Relaxed crystal structures

RbBr·H2O (Pmma), relaxed in r2SCAN+D3:
{"group": "Pmma", "cell": {"a": 8.611, "b": 4.765, "c": 5.514}, "sites": [["Rb", "2a", 0, 0, 0], ["O", "2e", 0.25, 0, 0.3524], ["H", "4k", 0.25, 0.1609, 0.4615], ["Br", "2f", 0.25, 0.5, 0.772]]}

RbOH·H2O (Cm), relaxed in r2SCAN+D3:
{"group": "Cm", "cell": {"a": 7.367, "b": 4.244, "c": 4.359, "beta": 92.34}, "sites": [["Rb", "2a", 0.324, 0, 0], ["O", "2a", -0.0132, 0, 0.3815], ["O", "2a", 0.6291, 0, 0.6331], ["H", "4b", 0.044, 0.1926, 0.4863], ["H", "2a", 0.7469, 0, 0.5403]]}

RbOH·2H2O (P4mm), relaxed in r2SCAN+D3:
{"group": "P4mm", "cell": {"a": 4.679, "c": 3.938}, "sites": [["Rb", "1b", 0.5, 0.5, 0.555], ["O", "1a", 0, 0, 0.3269], ["H", "1a", 0, 0, 0.5713], ["O", "2c", 0.5, 0, -0.0058], ["H", "4e", 0.3273, 0, 0.1402]]}

RbOH·2H2O (I4mm), relaxed in r2SCAN+D3:
{"group": "I4mm", "cell": {"a": 4.754, "c": 7.554}, "sites": [["Rb", "2a", 0, 0, 0.76], ["O", "2a", 0, 0, 0.1593], ["H", "2a", 0, 0, 0.287], ["O", "4b", 0.5, 0, -0.0032], ["H", "8d", 0.3302, 0, 0.0732]]}
